Relaxed point defects in BaLiP (P63/mmc)

Each is one defect in a periodic cell, named by the atoms that it adds and removes. Nearby atoms may have rearranged, and its site needn't be the most stable one. Unless it was free, the lattice is the bulk crystal's, which may come from another functional.

P in place of one Li atom (Ba16Li15P17, charge -1, atomic moments summing to 0.5 μB), loosely relaxed in r2SCAN:
48
Lattice="-6.7774 -3.9129 -8.7195 -6.7774 -3.9129 8.7195 -11.2956 3.9129 0" pbc="T T T"
Li -9.104 -2.643 -6.664
P -11.3 -1.319 -6.576
Li -13.55 -2.588 -6.536
P -15.797 -1.301 -6.546
Ba -11.324 -3.919 -4.407
Ba -6.767 -3.851 -4.364
Ba -13.501 0.002 -4.374
Ba -8.959 -0.028 -4.344
P -11.309 -6.486 -2.191
Li -13.561 -5.223 -2.184
P -9.178 -2.697 -2.183
P -13.527 -2.642 -2.173
P -18.043 -2.543 -2.195
P -7.257 -1.595 -2.182
Li -20.327 -1.367 -2.198
Li -15.752 -1.331 -2.197
Li -11.343 -1.274 -2.168
P -15.541 1.156 -2.182
P -11.221 1.291 -2.168
Li -13.484 2.594 -2.18
Ba -4.723 -0.14 -0.163
Ba -20.299 -3.871 0.009
Ba -15.841 -3.928 -0.021
Ba -11.31 -3.941 0.04
Ba -6.761 -3.846 -0.012
Ba -13.52 -0.011 0.02
Ba -8.964 -0.031 -0.01
Ba -11.311 3.891 -0.011
P -13.566 -5.228 2.073
Li -13.554 -2.608 2.147
P -9.052 -5.218 2.213
Li -22.57 -2.622 2.171
Li -18.053 -2.602 2.18
P -15.82 -1.314 2.178
P -11.291 -1.327 2.197
P -2.276 -1.295 2.152
Li -15.811 1.297 2.206
Li -11.274 1.312 2.173
Li -9.097 -2.654 2.298
P -6.79 -1.313 2.28
Ba -13.544 0.034 4.333
Ba -18.097 -0.02 4.373
Ba -9.06 -0.006 4.365
Ba -11.517 -4.023 4.518
P -9.063 -2.628 6.538
P -13.542 -2.295 6.537
Li -11.27 -1.239 6.533
Li -15.801 -1.24 6.551

P in place of one Ba atom (Ba15Li16P17, charge +1), loosely relaxed in r2SCAN:
48
Lattice="-6.7774 -3.9129 -8.7195 -6.7774 -3.9129 8.7195 -11.2956 3.9129 0" pbc="T T T"
Li -8.266 -3.085 -7.534
Li -13.608 -2.578 -6.492
P -15.833 -1.358 -6.509
P -11.437 -1.205 -6.475
Ba -11.234 -3.79 -4.527
Ba -18.098 -0.036 -4.508
Ba -9.016 -0.154 -4.434
Ba -13.753 0.087 -4.445
P -13.586 -2.551 -2.152
Li -6.792 -1.338 -2.152
Li -20.202 -1.231 -2.186
Li -13.528 -5.067 -2.065
P -18.113 -2.642 -2.122
P -9.09 -2.639 -2.119
P -4.536 -2.611 -2.073
Li -11.346 -1.638 -2.13
Li -15.846 -1.293 -2.146
Li -2.334 -1.331 -1.917
P -11.705 -6.729 -1.723
P -11.303 1.804 -1.691
Ba -18.05 0.001 0.047
Ba -15.828 -3.887 0.131
Ba -13.576 -0.067 0.112
Ba -9.046 -0.051 0.119
Ba -4.586 0.005 0.104
Ba -11.252 -3.966 0.204
Ba -20.351 -3.867 0.168
Li -12.204 -7.03 1.139
Li -11.342 2.251 1.122
P -13.565 -5.178 2.236
Li -18.058 -2.568 2.25
P -2.353 -1.349 2.215
Li -15.826 1.289 2.193
Li -13.532 -2.664 2.258
Li -8.972 -2.625 2.256
P -11.262 -1.477 2.257
P -15.793 -1.32 2.283
P -6.78 -1.282 2.285
P -20.175 -1.225 2.254
Ba -13.384 -0.027 4.195
Ba -11.285 -4.114 4.299
Ba -9.118 0.064 4.298
Ba -18.008 0 4.35
P -13.56 -2.657 6.569
Li -11.556 -1.222 6.605
Li -15.708 -1.346 6.685
P -8.636 -2.799 6.955
P -6.786 -3.88 7.739

P in place of one Ba atom (Ba15Li16P17, charge +3), loosely relaxed in r2SCAN:
48
Lattice="-6.7774 -3.9129 -8.7195 -6.7774 -3.9129 8.7195 -11.2956 3.9129 0" pbc="T T T"
P -17.951 -0.007 -7.231
Li -9.177 -2.571 -6.758
Li -13.254 -2.765 -6.744
P -16.21 -1.108 -6.736
P -11.316 -1.295 -6.617
Ba -11.468 -3.846 -4.267
Ba -13.537 0.123 -4.28
Ba -6.96 -3.961 -4.072
P -22.568 -2.607 -2.434
P -4.71 -2.704 -2.325
P -11.252 1.235 -2.302
P -18.123 -2.662 -2.236
P -13.605 -2.602 -2.188
P -9.121 -2.618 -2.195
Li -20.425 -1.36 -2.197
Li -15.887 -1.359 -2.225
Li -11.329 -1.317 -2.19
Li -6.87 -1.312 -2.18
Li -13.551 -5.472 -1.984
Li -0.961 -0.554 -1.12
Ba -4.491 -0.094 -0.269
Ba -13.61 0.127 -0.315
Ba -20.381 -3.889 -0.094
Ba -15.876 -3.908 -0.115
Ba -11.288 -3.945 -0.099
Ba -9.115 -0.031 -0.118
Ba -6.822 -3.938 -0.018
P -13.015 2.878 1.615
P -13.522 -5.767 1.905
Li -13.548 -2.203 1.946
Li -18.091 -2.616 2.124
Li -9.052 -2.619 2.103
P -11.305 -1.369 2.122
P -20.358 -1.326 2.099
P -15.799 -1.313 2.081
P -6.776 -1.282 2.083
Li -11.328 1.113 2.084
Li -22.476 -2.569 2.208
Li -4.825 -2.784 2.343
Ba -6.919 -3.982 4.424
Ba -15.876 -3.851 4.38
Ba -13.59 -0.166 4.439
Ba -9.02 -0.073 4.395
Ba -11.16 -3.958 4.454
P -13.566 -2.635 6.542
P -9.069 -2.531 6.472
Li -11.321 -1.315 6.544
Li -16.018 -1.194 6.675

P in place of one Ba atom (Ba15Li16P17, charge -1), relaxed in r2SCAN:
48
Lattice="-6.7774 -3.9129 -8.7195 -6.7774 -3.9129 8.7195 -11.2956 3.9129 0" pbc="T T T"
Li -7.743 -3.186 -7.419
P -16.068 -1.105 -7.111
Li -13.659 -2.566 -6.794
P -11.549 -1.219 -6.539
Ba -11.327 -3.77 -4.559
Ba -6.951 -3.89 -4.371
Ba -9.148 -0.064 -4.409
Ba -13.698 0.093 -4.265
P -11.34 1.142 -2.291
Li -9.109 -5.24 -2.184
P -13.646 -2.659 -2.185
P -9.169 -2.705 -2.173
P -4.751 -2.744 -2.155
P -18.145 -2.636 -2.225
Li -11.402 -1.419 -2.184
Li -6.896 -1.338 -2.23
P -22.677 -2.796 -2.072
Li -15.955 -1.389 -2.109
Li -13.629 -5.323 -2.042
Li -12.088 3.281 -1.167
P -23.594 -3.439 -0.059
Ba -9.151 -0.096 -0.089
Ba -4.436 -0.056 -0.073
Ba -13.647 0.052 -0.114
Ba -6.874 -3.914 0.004
Ba -20.287 -3.836 -0.016
Ba -11.441 -4.025 0.055
Ba -15.868 -4.024 0.162
Li -11.43 1.443 1.887
Li -11.451 -6.433 2.044
P -9.106 -5.188 2.189
Li -18.189 -2.586 2.231
Li -13.556 -2.573 2.239
Li -9.147 -2.599 2.168
Li -4.603 -2.636 2.16
P -15.907 -1.309 2.172
P -11.352 -1.266 2.169
P -6.869 -1.281 2.192
P -13.653 2.54 2.175
P -13.546 -5.061 2.491
Ba -13.578 -0.094 4.328
Ba -6.905 -3.972 4.375
Ba -9.095 -0.059 4.408
Ba -11.243 -4.017 4.519
P -13.607 -2.634 6.633
P -9.057 -2.521 6.583
Li -11.359 -1.311 6.587
Li -16.001 -1.403 6.79

P in place of one Ba atom (Ba15Li16P17, charge -3), relaxed in r2SCAN:
48
Lattice="-6.7774 -3.9129 -8.7195 -6.7774 -3.9129 8.7195 -11.2956 3.9129 0" pbc="T T T"
P -16.77 -0.605 -8.23
Li -7.604 -3.255 -7.519
P -11.535 -1.208 -6.631
Li -13.624 -2.6 -6.547
P -15.904 -1.344 -6.295
Ba -11.299 -3.793 -4.513
Ba -6.974 -3.851 -4.374
Ba -9.115 -0.036 -4.433
Ba -13.706 0.112 -4.282
P -11.304 -6.421 -2.606
P -11.327 1.173 -2.446
Li -13.57 -5.311 -2.159
Li -9.128 -5.211 -2.248
P -4.774 -2.698 -2.152
P -18.163 -2.626 -2.167
P -13.656 -2.607 -2.212
Li -11.375 -1.333 -2.186
P -9.155 -2.604 -2.147
Li -15.967 -1.357 -2.144
Li -6.907 -1.283 -2.134
Li -12.129 3.114 -1.107
Ba -13.661 0.088 -0.089
Ba -11.44 -3.994 -0.039
Ba -20.506 -3.88 -0.028
Ba -6.886 -3.908 0.012
Ba -4.462 -0.01 0.01
Ba -9.16 0.164 -0.03
Ba -15.878 -4.02 0.145
Li -11.391 1.576 1.888
Li -11.547 -6.57 1.996
P -9.168 -5.196 2.102
Li -9.157 -2.563 2.056
P -15.902 -1.315 2.12
P -11.361 -1.271 2.055
P -6.883 -1.286 2.131
P -2.368 -1.348 2.122
Li -18.231 -2.594 2.18
Li -13.554 -2.559 2.2
P -13.523 -5.058 2.346
Li -4.615 -2.621 2.286
Ba -13.565 -0.009 4.293
Ba -6.893 -3.93 4.366
Ba -9.135 -0.048 4.389
Ba -11.239 -4.018 4.473
P -13.589 -2.616 6.531
P -9.025 -2.56 6.64
Li -11.377 -1.294 6.626
Li -16.031 -1.157 6.759

P in place of one Ba atom (Ba15Li16P17, charge -5), relaxed in r2SCAN:
48
Lattice="-6.7774 -3.9129 -8.7195 -6.7774 -3.9129 8.7195 -11.2956 3.9129 0" pbc="T T T"
Li -8.003 -3.006 -7.16
P -11.463 -1.261 -6.708
Li -13.585 -2.613 -6.556
P -15.73 -1.428 -6.212
Ba -11.225 -3.751 -4.536
Ba -18.132 -0.153 -4.338
Ba -13.682 0.062 -4.291
Ba -9.177 0.056 -4.283
Li -6.897 -1.364 -2.361
Li -20.397 -1.356 -2.316
P -18.151 -2.688 -2.088
P -9.144 -2.666 -2.108
P -13.586 -2.646 -2.145
Li -15.871 -1.445 -2.116
Li -11.39 -1.381 -2.067
P -16.012 1.12 -2.137
P -11.364 1.216 -2.149
Li -13.444 -5.696 -2.047
Li -1.115 -0.477 -1.112
P -12.858 -7.022 -0.06
Ba -11.449 -4.144 -0.025
Ba -20.701 -3.918 -0.018
Ba -4.537 -0.121 -0.032
Ba -18.096 -0.034 0.003
Ba -13.587 0.052 0.027
Ba -15.668 -4.193 0.061
Ba -9.128 0.014 0.051
Li -11.054 2.656 1.167
Li -11.709 -6.696 2.029
Li -18.148 -2.703 1.968
P -13.554 2.57 2.043
Li -9.132 -2.721 2.07
P -11.327 -1.568 2.073
P -20.367 -1.365 2.107
P -15.848 -1.397 2.128
P -6.844 -1.353 2.138
Li -13.553 -2.71 2.286
Li -15.8 1.269 2.566
P -13.618 -5.101 2.828
Ba -18.197 -0.106 4.293
Ba -13.404 -0.135 4.258
Ba -9.076 -0.104 4.35
Ba -11.216 -4.078 4.495
P -15.684 1.361 5.651
P -9.188 -2.551 6.428
P -13.607 -2.668 6.668
Li -11.404 -1.332 6.72
Li -16.475 -0.776 6.904

P in place of one Ba atom (Ba15Li16P17, charge +2, atomic moments summing to 0.4 μB), loosely relaxed in r2SCAN:
48
Lattice="-6.7774 -3.9129 -8.7195 -6.7774 -3.9129 8.7195 -11.2956 3.9129 0" pbc="T T T"
P -17.958 0.02 -7.418
Li -13.324 -2.731 -6.742
Li -9.15 -2.578 -6.716
P -16.196 -1.112 -6.694
P -11.327 -1.297 -6.631
Ba -11.462 -3.845 -4.307
Ba -13.568 0.102 -4.293
Ba -6.921 -3.962 -4.142
P -22.555 -2.599 -2.458
P -4.703 -2.709 -2.286
P -11.252 1.229 -2.296
Li -9.107 -5.257 -2.225
P -18.125 -2.663 -2.225
P -13.598 -2.599 -2.191
P -9.117 -2.621 -2.21
Li -15.893 -1.358 -2.201
Li -11.33 -1.318 -2.197
Li -6.866 -1.326 -2.178
Li -13.546 -5.486 -1.982
Li -12.24 3.356 -1.053
Ba -13.605 0.124 -0.263
Ba -4.471 -0.085 -0.227
Ba -20.394 -3.896 -0.085
Ba -15.858 -3.928 -0.102
Ba -11.305 -3.942 -0.083
Ba -9.109 -0.016 -0.098
Ba -6.823 -3.937 -0.028
P -13.058 2.862 1.709
P -13.534 -5.711 1.955
Li -13.552 -2.288 1.968
Li -18.092 -2.622 2.119
Li -9.053 -2.619 2.115
P -11.311 -1.371 2.102
P -20.361 -1.329 2.099
P -15.8 -1.319 2.078
P -6.783 -1.283 2.078
Li -11.319 1.154 2.086
Li -22.512 -2.578 2.188
Li -4.798 -2.771 2.336
Ba -11.185 -3.964 4.448
Ba -6.916 -3.977 4.423
Ba -15.854 -3.864 4.355
Ba -13.574 -0.157 4.403
Ba -9.017 -0.054 4.38
P -13.565 -2.64 6.534
P -9.067 -2.535 6.462
Li -11.322 -1.316 6.548
Li -16.013 -1.189 6.672

P in place of one Ba atom (Ba15Li16P17, charge -2, atomic moments summing to 0.4 μB), relaxed in r2SCAN:
48
Lattice="-6.7774 -3.9129 -8.7195 -6.7774 -3.9129 8.7195 -11.2956 3.9129 0" pbc="T T T"
P -16.799 -0.678 -8.262
Li -7.624 -3.261 -7.509
Li -13.619 -2.618 -6.564
P -11.564 -1.203 -6.587
P -15.907 -1.323 -6.375
Ba -11.313 -3.807 -4.496
Ba -9.105 -0.041 -4.437
Ba -6.985 -3.824 -4.347
Ba -13.697 0.12 -4.269
P -11.315 -6.438 -2.465
P -11.341 1.191 -2.412
Li -9.13 -5.203 -2.218
P -4.762 -2.695 -2.153
P -18.165 -2.626 -2.191
P -13.658 -2.594 -2.218
P -9.149 -2.593 -2.156
Li -11.379 -1.323 -2.22
Li -13.573 -5.309 -2.111
Li -15.97 -1.36 -2.136
Li -6.886 -1.28 -2.14
Li -12.207 3.173 -1.191
Ba -20.45 -3.893 -0.075
Ba -13.667 0.074 -0.112
Ba -9.122 0.103 -0.055
Ba -11.437 -3.922 -0.038
Ba -6.872 -3.91 0.006
Ba -4.463 -0.006 -0.009
Ba -15.873 -4.014 0.147
Li -11.432 1.495 1.933
Li -11.55 -6.527 1.965
P -9.171 -5.206 2.104
Li -9.148 -2.566 2.091
P -2.356 -1.351 2.146
P -15.898 -1.308 2.143
P -6.874 -1.294 2.141
P -11.349 -1.241 2.098
Li -18.232 -2.594 2.184
Li -13.556 -2.552 2.208
Li -4.608 -2.619 2.206
P -13.524 -5.061 2.323
Ba -13.595 -0.026 4.316
Ba -6.859 -3.907 4.353
Ba -9.097 -0.058 4.411
Ba -11.245 -4.012 4.48
P -13.59 -2.612 6.534
P -9.028 -2.544 6.618
Li -11.359 -1.303 6.588
Li -16.03 -1.199 6.759

Li in place of one P atom (Ba16Li17P15, charge -2), relaxed in r2SCAN:
48
Lattice="-6.7774 -3.9129 -8.7195 -6.7774 -3.9129 8.7195 -11.2956 3.9129 0" pbc="T T T"
Li -9.269 -2.745 -6.542
Li -13.561 -2.614 -6.546
P -15.777 -1.396 -6.543
P -11.335 -1.303 -6.535
Ba -18.077 -0.128 -4.381
Ba -11.36 -3.943 -4.318
Ba -13.552 0.002 -4.325
Li -6.77 -1.339 -2.461
Li -9.033 -5.212 -2.212
P -22.559 -2.618 -2.238
P -18.058 -2.603 -2.182
P -13.561 -2.606 -2.187
P -9.041 -2.641 -2.22
Li -15.813 -1.306 -2.182
Li -11.295 -1.325 -2.191
Li -2.275 -1.297 -2.173
P -15.813 1.294 -2.176
P -11.306 1.296 -2.182
Li -13.58 -5.197 -1.902
Ba -20.338 -3.896 -0.016
Ba -15.925 -3.856 0.018
Ba -11.225 -3.891 0.008
Ba -6.783 -3.874 -0.028
Ba -13.55 -0.001 -0.039
Ba -9.015 -0.03 -0.042
Ba -4.574 -0.044 -0.046
Ba -11.268 3.806 -0.027
Li -11.26 1.258 2.13
Li -13.46 -5.165 2.178
Li -22.359 -2.787 2.18
Li -18.093 -2.558 2.227
Li -9.003 -2.592 2.178
Li -13.592 -2.321 2.176
P -20.279 -1.286 2.193
P -11.251 -1.271 2.164
P -6.78 -1.308 2.177
P -15.873 -1.23 2.18
Li -15.819 1.298 2.182
P -13.571 2.57 2.172
Ba -11.239 -3.866 4.349
Ba -6.791 -3.882 4.398
Ba -15.89 -3.839 4.384
Ba -13.541 -0.018 4.372
Ba -9.004 -0.029 4.384
Li -15.801 -1.299 6.537
P -13.545 -2.579 6.594
P -9.065 -2.6 6.577
Li -11.288 -1.307 6.569

Li in place of one P atom (Ba16Li17P15, charge +1, atomic moments summing to 0.3 μB), relaxed in r2SCAN:
48
Lattice="-6.7774 -3.9129 -8.7195 -6.7774 -3.9129 8.7195 -11.2956 3.9129 0" pbc="T T T"
Li -13.532 -2.607 -6.551
Li -9.292 -2.759 -6.542
P -15.812 -1.332 -6.529
P -11.302 -1.292 -6.545
Ba -15.766 -3.929 -4.358
Ba -11.346 -3.942 -4.317
Ba -18.079 -0.135 -4.304
Ba -13.539 -0.019 -4.331
Ba -9.163 0.078 -4.289
Li -6.787 -1.3 -2.334
P -22.567 -2.619 -2.204
P -18.051 -2.599 -2.181
P -9.034 -2.613 -2.218
P -4.531 -2.61 -2.231
Li -20.325 -1.322 -2.196
Li -15.791 -1.293 -2.182
Li -11.312 -1.311 -2.159
P -11.318 1.289 -2.181
Li -13.567 2.594 -2.204
P -13.56 -2.622 -2.133
Li -13.554 -5.231 -2.029
Ba -15.931 -3.854 -0.059
Ba -11.173 -3.864 -0.086
Ba -11.289 3.761 -0.075
Ba -20.337 -3.924 -0.023
Ba -6.765 -3.867 -0.005
Ba -13.562 0.02 -0.032
Ba -8.998 -0.009 -0.008
Ba -4.567 -0.033 -0.046
Li -22.355 -2.765 2.144
Li -13.519 -5.199 2.177
P -9.048 -5.202 2.196
Li -18.107 -2.591 2.177
Li -9.03 -2.607 2.178
Li -4.503 -2.594 2.188
Li -13.571 -2.329 2.212
P -15.835 -1.291 2.166
P -11.286 -1.324 2.16
P -6.778 -1.307 2.178
Li -11.295 1.263 2.179
P -13.545 2.593 2.182
Ba -6.764 -3.879 4.365
Ba -11.19 -3.834 4.442
Ba -13.564 -0.002 4.379
Li -15.788 -1.292 6.537
P -13.55 -2.586 6.56
P -9.037 -2.607 6.574
Li -11.306 -1.293 6.553

Li in place of one P atom (Ba16Li17P15, charge -1, atomic moments summing to 0.3 μB), relaxed in r2SCAN:
48
Lattice="-6.7774 -3.9129 -8.7195 -6.7774 -3.9129 8.7195 -11.2956 3.9129 0" pbc="T T T"
Li -9.271 -2.764 -6.546
Li -13.568 -2.614 -6.547
P -15.791 -1.351 -6.545
P -11.343 -1.307 -6.535
Ba -18.093 -0.091 -4.368
Ba -15.79 -3.92 -4.346
Ba -11.351 -3.941 -4.318
Ba -13.531 -0.012 -4.317
Li -6.772 -1.336 -2.374
Li -9.037 -5.214 -2.188
P -22.569 -2.618 -2.214
P -18.059 -2.599 -2.188
P -13.559 -2.595 -2.201
P -9.047 -2.629 -2.194
Li -15.813 -1.304 -2.182
Li -11.294 -1.315 -2.182
Li -2.267 -1.296 -2.178
P -15.807 1.296 -2.171
P -11.311 1.301 -2.187
Li -13.583 -5.19 -1.988
Ba -20.336 -3.914 -0.02
Ba -15.927 -3.876 0.009
Ba -11.251 -3.891 0
Ba -6.782 -3.885 -0.019
Ba -13.55 0.017 -0.036
Ba -9.012 -0.01 -0.034
Ba -4.563 -0.04 -0.046
Ba -11.276 3.86 -0.019
Li -11.266 1.283 2.146
Li -13.5 -5.223 2.167
Li -22.341 -2.762 2.192
Li -18.086 -2.574 2.216
Li -9.014 -2.594 2.178
Li -13.551 -2.358 2.16
P -20.279 -1.29 2.193
P -15.845 -1.272 2.177
P -11.248 -1.254 2.161
P -6.78 -1.309 2.174
Li -15.827 1.285 2.184
P -13.589 2.547 2.18
Ba -15.852 -3.873 4.377
Ba -11.237 -3.882 4.37
Ba -6.771 -3.885 4.393
Ba -13.546 -0.002 4.367
P -9.057 -2.602 6.55
Li -15.808 -1.302 6.536
Li -11.291 -1.303 6.549
P -13.547 -2.586 6.577

Li in place of one P atom (Ba16Li17P15, charge -3, atomic moments summing to 0.4 μB), relaxed in r2SCAN:
48
Lattice="-6.7774 -3.9129 -8.7195 -6.7774 -3.9129 8.7195 -11.2956 3.9129 0" pbc="T T T"
Li -9.293 -2.757 -6.544
Li -13.577 -2.613 -6.536
P -15.786 -1.372 -6.535
P -11.38 -1.309 -6.532
Ba -18.099 -0.105 -4.401
Ba -15.785 -3.931 -4.33
Ba -11.358 -3.949 -4.32
Ba -13.541 0 -4.326
Li -6.754 -1.348 -2.427
Li -9.033 -5.215 -2.212
P -22.555 -2.615 -2.22
P -18.058 -2.603 -2.175
P -13.553 -2.595 -2.193
P -9.037 -2.639 -2.194
Li -15.814 -1.309 -2.188
Li -11.28 -1.319 -2.185
Li -2.261 -1.289 -2.18
P -15.8 1.293 -2.17
P -11.293 1.302 -2.17
Li -13.582 -5.182 -1.946
Ba -4.57 -0.035 -0.05
Ba -20.346 -3.895 -0.005
Ba -15.902 -3.9 0.037
Ba -11.249 -3.903 0.025
Ba -6.782 -3.885 -0.029
Ba -13.547 0.006 -0.041
Ba -8.997 -0.013 -0.04
Ba -11.288 3.879 0.009
Li -13.557 -2.347 2.138
P -11.238 -1.253 2.141
Li -11.263 1.271 2.141
Li -13.541 -5.212 2.179
Li -22.363 -2.744 2.214
Li -18.084 -2.566 2.226
Li -8.994 -2.586 2.19
P -20.257 -1.282 2.198
P -6.78 -1.306 2.174
P -15.858 -1.247 2.162
Li -15.828 1.288 2.177
P -13.602 2.538 2.172
Ba -15.837 -3.884 4.344
Ba -11.245 -3.872 4.329
Ba -6.775 -3.877 4.397
Ba -13.543 -0.019 4.366
Li -15.813 -1.304 6.533
P -13.541 -2.578 6.58
P -9.062 -2.603 6.56
Li -11.289 -1.307 6.573

Li in place of one Ba atom (Ba15Li17P16, charge -1), relaxed in r2SCAN:
48
Lattice="-6.7774 -3.9129 -8.7195 -6.7774 -3.9129 8.7195 -11.2956 3.9129 0" pbc="T T T"
Li -6.761 -3.884 -8.661
Li -8.931 -2.669 -6.676
Li -13.557 -2.609 -6.562
P -15.826 -1.31 -6.557
P -11.294 -1.309 -6.563
Ba -11.311 -3.908 -4.369
Ba -18.075 -0.004 -4.426
Ba -13.582 0.031 -4.363
P -11.285 -6.515 -2.2
P -18.07 -2.604 -2.17
P -13.557 -2.616 -2.176
P -9.038 -2.61 -2.182
P -4.509 -2.602 -2.16
Li -20.324 -1.303 -2.197
Li -15.818 -1.307 -2.169
Li -11.307 -1.312 -2.177
Li -6.779 -1.307 -2.17
P -11.307 1.275 -2.207
Li -13.556 -5.342 -2.048
Li -13.43 2.673 -2.019
Ba -15.797 -3.95 -0.007
Ba -20.375 -3.921 -0.01
Ba -11.317 -3.94 -0.015
Ba -18.073 -0.002 -0.003
Ba -13.536 0.022 0.002
Ba -9.06 0.034 -0.005
Ba -4.482 0.003 -0.001
Li -11.402 -6.581 2.023
Li -11.302 1.416 2.043
P -20.344 -1.314 2.146
P -13.544 -5.209 2.172
Li -18.075 -2.612 2.161
Li -13.547 -2.612 2.157
Li -9.037 -2.61 2.157
Li -4.529 -2.615 2.18
P -15.815 -1.309 2.164
P -11.299 -1.304 2.161
P -6.785 -1.314 2.153
P -2.273 -1.312 2.187
Ba -11.273 -3.95 4.349
Ba -15.813 -3.913 4.351
Ba -18.075 -0.002 4.411
Ba -13.552 -0.015 4.352
Ba -9.035 -0.001 4.352
P -13.563 -2.61 6.55
P -9.038 -2.601 6.534
Li -11.302 -1.306 6.547
Li -15.935 -1.246 6.67

Ba in place of one P atom (Ba17Li16P15, charge +1, atomic moments summing to 0.7 μB), relaxed in r2SCAN:
48
Lattice="-6.7774 -3.9129 -8.7195 -6.7774 -3.9129 8.7195 -11.2956 3.9129 0" pbc="T T T"
Ba -8.247 -2.142 -6.726
P -11.251 -1.298 -6.593
Li -11.132 -3.791 -6.549
Li -13.482 -2.54 -6.535
P -15.747 -1.304 -6.521
Ba -15.66 -3.922 -4.392
Ba -13.421 0 -4.375
Ba -17.968 -0.135 -4.266
Ba -11.229 -3.889 -3.882
Li -6.806 -1.324 -2.517
Li -15.681 -1.209 -2.28
P -15.726 1.322 -2.318
Li -13.452 2.625 -2.342
P -17.997 -2.546 -2.202
P -11.202 1.331 -2.202
P -22.494 -2.617 -2.139
P -13.487 -2.525 -2.129
P -8.989 -2.577 -2.027
Li -20.228 -1.286 -2.013
Li -11.233 -1.226 -1.99
Li -13.555 -5.219 -1.89
Ba -4.529 -0.016 -0.507
Ba -15.856 -3.649 -0.17
Ba -20.242 -3.906 -0.014
Ba -6.65 -3.806 -0.006
Ba -8.882 0.036 -0.012
Ba -13.534 0.092 -0.005
Ba -11.265 -3.904 0.113
Li -8.922 -2.551 2.092
Li -22.355 -2.719 2.221
Li -4.436 -2.561 2.215
Li -18.014 -2.542 2.166
Li -13.568 -2.356 2.181
P -20.218 -1.262 2.16
P -2.25 -1.268 2.167
P -15.793 -1.22 2.193
P -11.207 -1.24 2.158
P -6.553 -1.16 2.168
Li -11.208 1.32 2.168
Ba -11.24 -3.868 4.225
Ba -6.688 -3.8 4.314
Ba -13.486 0.08 4.337
Ba -15.874 -3.809 4.419
P -13.508 -2.548 6.426
Li -15.674 -1.274 6.418
Li -11.217 -1.23 6.422
P -8.971 -2.581 6.498
Ba -17.865 -0.181 8.515

Ba in place of one P atom (Ba17Li16P15, charge +3), relaxed in r2SCAN:
48
Lattice="-6.7774 -3.9129 -8.7195 -6.7774 -3.9129 8.7195 -11.2956 3.9129 0" pbc="T T T"
Li -9.688 -2.984 -6.547
Li -13.465 -2.591 -6.533
P -15.856 -1.312 -6.528
P -11.235 -1.227 -6.517
Ba -15.728 -3.947 -4.342
Ba -11.404 -3.971 -4.194
Ba -18.101 -0.26 -4.186
Ba -13.49 -0.057 -4.242
Ba -9.235 0.131 -4.208
Li -6.779 -1.328 -2.539
P -18.095 -2.623 -2.178
P -9.027 -2.608 -2.232
Li -20.332 -1.337 -2.159
Li -15.788 -1.291 -2.181
Li -2.27 -1.308 -2.239
P -15.801 1.281 -2.226
P -11.309 1.293 -2.185
P -22.57 -2.621 -2.142
P -13.566 -2.592 -2.137
Li -11.298 -1.314 -2.126
Li -13.574 -5.212 -1.826
Ba -16.045 -3.808 -0.169
Ba -4.624 -0.069 -0.171
Ba -11.278 3.66 -0.166
Ba -20.338 -3.932 -0.061
Ba -11.079 -3.801 -0.149
Ba -13.571 0.072 -0.115
Ba -6.762 -3.825 -0.023
Ba -8.935 -0.031 -0.028
Li -13.565 -1.991 2.071
Ba -13.648 -5.285 2.16
P -9.096 -5.169 2.2
Li -18.136 -2.564 2.173
Li -9.017 -2.598 2.178
Li -4.456 -2.541 2.168
P -11.283 -1.381 2.157
P -15.841 -1.336 2.165
P -6.75 -1.29 2.179
Li -11.288 1.226 2.187
P -13.454 2.625 2.151
Li -22.054 -2.93 2.31
Ba -6.751 -3.813 4.383
Ba -13.575 0.01 4.421
Ba -11.097 -3.786 4.499
P -13.552 -2.585 6.497
Li -15.762 -1.279 6.533
Li -11.324 -1.292 6.518
P -9.03 -2.605 6.591

Ba in place of one P atom (Ba17Li16P15, charge +5), loosely relaxed in r2SCAN:
48
Lattice="-6.7774 -3.9129 -8.7195 -6.7774 -3.9129 8.7195 -11.2956 3.9129 0" pbc="T T T"
Li -13.593 -2.593 -6.561
P -15.911 -1.467 -6.538
P -11.334 -1.273 -6.513
Li -9.443 -2.84 -6.427
Li -15.22 0.706 -6.15
Ba -11.422 -4.003 -4.386
Ba -18.063 -0.277 -4.3
Ba -13.429 -0.143 -4.169
P -8.947 -2.558 -2.555
P -4.523 -2.598 -2.367
Li -20.305 -1.413 -2.39
Li -6.76 -1.297 -2.368
P -18.102 -2.625 -2.185
Li -15.814 -1.308 -2.159
Li -11.233 -1.236 -2.238
P -11.284 1.316 -2.182
Li -13.507 2.61 -2.177
P -11.329 -6.493 -2.112
Li -13.545 -5.203 -1.975
P -13.541 -2.627 -1.971
Ba -10.86 -3.691 -0.537
Ba -13.601 0.16 -0.151
Ba -6.802 -3.852 -0.054
Ba -16.056 -3.799 -0.055
Ba -11.279 3.68 -0.061
Ba -20.442 -3.903 -0.05
Ba -8.976 -0.026 -0.025
Ba -4.608 -0.025 0.042
Li -13.774 -1.919 1.79
Ba -12.499 -4.734 2.11
P -11.452 -1.608 2.143
P -15.997 -1.292 2.141
P -9.35 -5.207 2.21
Li -9.165 -2.68 2.19
Li -18.278 -2.58 2.184
P -6.872 -1.355 2.169
Li -11.372 1.108 2.188
Li -15.839 1.277 2.175
P -13.553 2.561 2.184
Ba -6.783 -3.845 4.38
Ba -15.966 -3.734 4.405
Ba -13.627 -0.105 4.382
Ba -8.999 -0.05 4.406
Ba -10.974 -3.654 4.861
P -13.557 -2.621 6.523
Li -15.808 -1.289 6.562
Li -11.379 -1.219 6.702
P -8.968 -2.559 6.825
